Relaxed crystal structures

Li2WSiN4 (I-4), relaxed in r2SCAN:
{"group": "I-4", "cell": {"a": 4.662, "c": 8.383}, "sites": [["Si", "2a", 0, 0, 0], ["W", "2c", 0, 0.5, 0.25], ["Li", "2b", 0, 0, 0.5], ["Li", "2d", 0, 0.5, 0.75], ["N", "8g", 0.1887, 0.2362, 0.1214]]}

Li2SiN4S (I-4), relaxed in r2SCAN:
{"group": "I-4", "cell": {"a": 4.547, "c": 7.313}, "sites": [["Si", "2a", 0, 0, 0], ["S", "2c", 0, 0.5, 0.25], ["Li", "2b", 0, 0, 0.5], ["Li", "2d", 0, 0.5, 0.75], ["N", "8g", 0.1718, 0.2678, 0.1294]]}

Li2MoSiN4 (I-4), relaxed in r2SCAN:
{"group": "I-4", "cell": {"a": 4.649, "c": 8.36}, "sites": [["Si", "2a", 0, 0, 0], ["Mo", "2c", 0, 0.5, 0.25], ["Li", "2b", 0, 0, 0.5], ["Li", "2d", 0, 0.5, 0.75], ["N", "8g", 0.1894, 0.2371, 0.1215]]}

Li2BeSiO4 (P21/c), relaxed in r2SCAN:
{"group": "P2_1/c", "cell": {"a": 4.753, "b": 9.819, "c": 7.78, "beta": 128.32}, "sites": [["Li", "4e", 0.0219, 0.085, 0.2372], ["Li", "4e", 0.1744, 0.1641, 0.9775], ["Be", "4e", 0.3348, 0.6654, 0.0173], ["Si", "4e", 0.4141, 0.0902, 0.7258], ["O", "4e", 0.0426, 0.1013, 0.6967], ["O", "4e", 0.272, 0.6729, 0.5511], ["O", "4e", 0.3609, 0.1607, 0.5188], ["O", "4e", 0.4828, 0.0706, 0.2558]]}
